Relaxed structures: P42/mnm RuO2(101) on P63/mmc PdTe(10-10)

4 cells of RuO2(101) on 4 of PdTe(10-10), with [1-1-1] along [1-21-3]; the film is strained by +0.4% and −2.5% in the plane and +1.0% along its normal. The learned potential PET-MAD placed the film on the substrate, for up to three pairs of terminations. DFT then relaxed up to 6 Å on each side of the interface, with the rest of the substrate held and the rest of the film rigid, and the same atoms of each slab alone.

The interface (80 O, 32 Pd, 40 Ru and 32 Te atoms), relaxed in r2SCAN+rVV10:
184
Lattice="4.1701 5.7084 0 -12.5102 5.7084 0 0 0 40.32" pbc="T T F"
Te 0.007 1.414 6.9
Te -8.333 7.123 6.9
Te -4.163 7.123 6.9
Te 0.007 7.123 6.9
Pd -2.078 2.82 8.1
Pd -10.42 5.717 8.105
Pd -6.25 5.717 8.105
Pd -2.08 5.717 8.105
Pd 2.09 5.717 8.105
Pd -10.418 8.528 8.1
Pd -6.248 8.528 8.1
Pd -2.078 8.528 8.1
Te -8.335 4.269 9.119
Te -4.165 4.269 9.119
Te 0.005 4.269 9.119
Te -8.335 9.978 9.119
Te -2.084 1.422 10.497
Te -10.424 7.13 10.497
Te -6.254 7.13 10.497
Te -2.084 7.13 10.497
Pd -4.171 2.861 11.628
Pd -0.001 2.861 11.628
Pd -8.34 5.695 11.625
Pd -4.17 5.695 11.625
Pd 0 5.695 11.625
Pd -8.341 8.569 11.628
Pd -4.171 8.569 11.628
Pd -8.34 11.403 11.625
Te -6.255 4.281 12.823
Te -2.085 4.281 12.823
Te 2.085 4.281 12.823
Te -6.255 9.99 12.823
Te 0 1.427 14.027
Te -8.34 7.135 14.027
Te -4.17 7.135 14.027
Te 0 7.135 14.027
Pd -2.072 2.848 15.205
Pd -10.413 5.704 15.22
Pd -6.253 5.709 15.227
Pd -2.107 5.723 15.213
Pd 2.098 5.71 15.24
Pd -6.25 8.56 15.183
Pd -2.077 8.556 15.237
Pd -10.439 8.527 15.274
Te -0.026 4.277 16.334
Te -8.314 4.299 16.386
Te -4.139 4.259 16.355
Te -8.359 9.98 16.356
Te -6.242 7.268 17.639
Te -2.106 1.387 17.728
Te -10.375 6.838 17.798
Te -2.081 7.188 17.753
Pd 0.095 2.747 18.555
Pd -4.241 5.773 18.621
Pd -8.078 5.697 18.732
Pd -4.133 2.876 18.766
Pd -0.158 5.632 18.842
Pd -8.523 8.52 18.758
Pd -8.35 11.317 18.776
Pd -4.096 8.598 18.883
Te 1.953 4.278 19.701
Te -6.118 4.222 19.956
Te -2.305 4.577 20.049
Te -6.291 9.125 20.25
O -3.701 2.114 21.568
O 1.55 3.527 21.578
O -9.989 4.993 21.564
O -7.463 6.175 21.646
O -4.742 6.42 21.589
O -1.182 3.19 21.703
O -2.233 7.483 21.729
O -8.475 10.35 21.735
Ru -3.089 5.949 22.303
Ru -6.157 7.401 22.303
Ru -2.096 1.712 22.411
Ru -5.182 3.002 22.354
Ru 0.038 4.471 22.427
Ru -8.215 4.637 22.392
Ru -11.466 5.902 22.472
Ru -9.252 8.792 22.456
O -3.849 4.333 23.126
O -4.835 8.686 23.129
O -0.327 1.225 23.237
O -6.531 4.136 23.209
O -1.364 5.501 23.21
O 1.344 5.787 23.154
O -10.091 7.211 23.164
O -7.534 8.383 23.25
O -4.786 2.308 24.175
O -2.083 2.545 24.161
O 0.443 3.726 24.18
O -11.028 5.174 24.201
O -8.317 5.428 24.161
O -5.81 6.604 24.166
O -3.131 6.811 24.157
O -9.357 9.673 24.177
Ru -3.487 3.583 24.934
Ru 1.74 5.006 24.945
Ru -1.395 6.414 24.947
Ru -4.504 7.878 24.92
Ru -0.346 2.141 24.961
Ru -6.574 5.025 24.957
Ru -9.729 6.439 24.956
Ru -7.62 9.265 24.98
O -1.111 0.554 25.743
O -7.349 3.419 25.728
O -2.154 4.829 25.736
O -4.853 4.612 25.77
O 0.35 6.027 25.768
O -11.114 7.46 25.779
O -8.403 7.691 25.752
O -5.879 8.892 25.778
O -0.399 3.037 26.732
O -6.651 5.898 26.725
O -4.155 7.098 26.742
O -1.446 7.311 26.719
O -7.694 10.172 26.735
O -3.118 2.813 26.751
O 2.102 4.24 26.759
O -9.364 5.667 26.766
Ru 1.343 2.643 27.536
Ru -1.785 4.07 27.533
Ru -4.913 5.498 27.536
Ru 3.428 5.497 27.533
Ru -8.04 6.925 27.533
Ru 0.3 6.925 27.536
Ru -2.827 8.352 27.533
Ru -5.955 9.779 27.536
O 0.608 1.026 28.314
O -5.647 3.88 28.314
O -3.173 5.118 28.33
O -0.434 5.307 28.314
O 2.04 6.545 28.33
O -9.428 7.972 28.33
O -6.689 8.162 28.314
O -4.215 9.399 28.33
O -3.919 2.089 29.3
O -1.418 3.307 29.317
O 1.294 3.516 29.3
O -10.174 4.943 29.3
O -7.673 6.161 29.317
O -4.961 6.37 29.3
O -2.461 7.588 29.317
O -8.716 10.443 29.317
Ru -2.183 1.724 30.11
Ru -5.299 3.11 30.122
Ru -0.087 4.537 30.122
Ru -8.439 4.578 30.11
Ru -11.554 5.964 30.122
Ru -3.226 6.005 30.11
Ru -6.342 7.392 30.122
Ru -9.481 8.859 30.11
O -0.439 1.308 30.901
O -6.694 4.162 30.901
O -3.979 4.385 30.879
O -1.482 5.589 30.901
O 1.234 5.812 30.879
O -10.234 7.239 30.879
O -7.737 8.443 30.901
O -5.021 8.666 30.879
O -4.941 2.324 31.906
O -2.238 2.618 31.863
O 0.271 3.751 31.906
O -11.196 5.178 31.906
O -8.493 5.472 31.863
O -5.984 6.606 31.906
O -3.28 6.899 31.863
O -9.535 9.754 31.863
Ru -0.458 2.084 32.662
Ru -3.617 3.727 32.652
Ru -6.713 4.938 32.662
Ru 1.596 5.154 32.652
Ru -1.501 6.365 32.662
Ru -9.872 6.581 32.652
Ru -4.66 8.009 32.652
Ru -7.756 9.22 32.662
O -1.333 0.617 33.388
O 1.181 1.693 33.44
O -7.588 3.472 33.388
O -5.074 4.547 33.44
O -2.375 4.899 33.388
O 0.139 5.974 33.44
O -8.63 7.753 33.388
O -6.116 8.829 33.44

The strained slab of P42/mnm RuO2(101) alone (80 O and 40 Ru atoms), relaxed in r2SCAN+rVV10:
120
Lattice="4.1701 5.7084 0 -12.5102 5.7084 0 0 0 25.6" pbc="T T F"
O -3.723 2.156 6.903
O 1.49 3.583 6.903
O -9.978 5.01 6.903
O -4.765 6.437 6.903
O -1.204 3.225 6.956
O -7.459 6.079 6.956
O -2.247 7.506 6.956
O -8.502 10.361 6.956
Ru -2.088 1.767 7.675
Ru -5.18 2.971 7.691
Ru 0.033 4.398 7.691
Ru -8.343 4.621 7.675
Ru -11.435 5.825 7.691
Ru -3.131 6.048 7.675
Ru -6.222 7.252 7.691
Ru -9.386 8.902 7.675
O -3.852 4.38 8.424
O 1.361 5.807 8.424
O -10.107 7.234 8.424
O -4.894 8.661 8.424
O -0.302 1.231 8.475
O -6.557 4.086 8.475
O -1.344 5.513 8.475
O -7.599 8.367 8.475
O -2.075 2.56 9.428
O -8.33 5.414 9.428
O -3.117 6.841 9.429
O -9.372 9.695 9.428
O -4.784 2.317 9.458
O 0.429 3.744 9.458
O -11.039 5.171 9.458
O -5.826 6.598 9.458
Ru -0.343 2.135 10.223
Ru -3.481 3.594 10.211
Ru -6.599 4.99 10.223
Ru 1.732 5.021 10.211
Ru -9.736 6.448 10.211
Ru -1.386 6.417 10.223
Ru -4.523 7.875 10.211
Ru -7.641 9.271 10.223
O -1.113 0.557 11.011
O -7.368 3.412 11.011
O -4.863 4.609 11.039
O -2.155 4.839 11.011
O 0.35 6.036 11.039
O -11.118 7.463 11.039
O -8.41 7.693 11.011
O -5.905 8.89 11.039
O -3.119 2.812 12.023
O -0.407 3.034 11.996
O 2.094 4.239 12.023
O -9.374 5.666 12.023
O -6.663 5.888 11.996
O -4.161 7.093 12.023
O -1.45 7.315 11.996
O -7.705 10.17 11.996
Ru 1.336 2.643 12.803
Ru -1.792 4.07 12.801
Ru -4.919 5.497 12.803
Ru 3.421 5.497 12.801
Ru -8.047 6.924 12.801
Ru 0.293 6.924 12.803
Ru -2.834 8.351 12.801
Ru -5.962 9.778 12.803
O 0.602 1.026 13.581
O -5.653 3.88 13.581
O -3.179 5.117 13.598
O -0.441 5.307 13.581
O 2.033 6.544 13.598
O -9.434 7.971 13.598
O -6.696 8.161 13.581
O -4.222 9.398 13.598
O -3.925 2.088 14.567
O -1.425 3.307 14.584
O 1.287 3.515 14.567
O -10.18 4.942 14.567
O -7.68 6.161 14.584
O -4.968 6.37 14.567
O -2.467 7.588 14.584
O -8.722 10.442 14.584
Ru -2.19 1.723 15.378
Ru -5.306 3.11 15.389
Ru -0.093 4.537 15.389
Ru -8.445 4.577 15.378
Ru -11.561 5.964 15.389
Ru -3.233 6.004 15.378
Ru -6.348 7.391 15.389
Ru -9.488 8.859 15.378
O -3.985 4.384 16.146
O 1.227 5.811 16.146
O -10.24 7.238 16.146
O -5.028 8.665 16.146
O -0.446 1.307 16.169
O -6.701 4.161 16.169
O -1.488 5.588 16.169
O -7.744 8.443 16.169
O -2.244 2.617 17.13
O -8.499 5.472 17.13
O -3.287 6.899 17.13
O -9.542 9.753 17.13
O -4.948 2.324 17.174
O 0.265 3.751 17.174
O -11.203 5.178 17.174
O -5.99 6.605 17.174
Ru -0.465 2.084 17.929
Ru -3.624 3.727 17.92
Ru -6.72 4.938 17.929
Ru 1.589 5.154 17.92
Ru -1.508 6.365 17.929
Ru -9.879 6.581 17.92
Ru -4.666 8.008 17.92
Ru -7.763 9.219 17.929
O -1.339 0.617 18.655
O 1.175 1.692 18.707
O -7.594 3.471 18.655
O -5.08 4.547 18.707
O -2.382 4.898 18.655
O 0.132 5.974 18.707
O -8.637 7.752 18.655
O -6.123 8.828 18.707
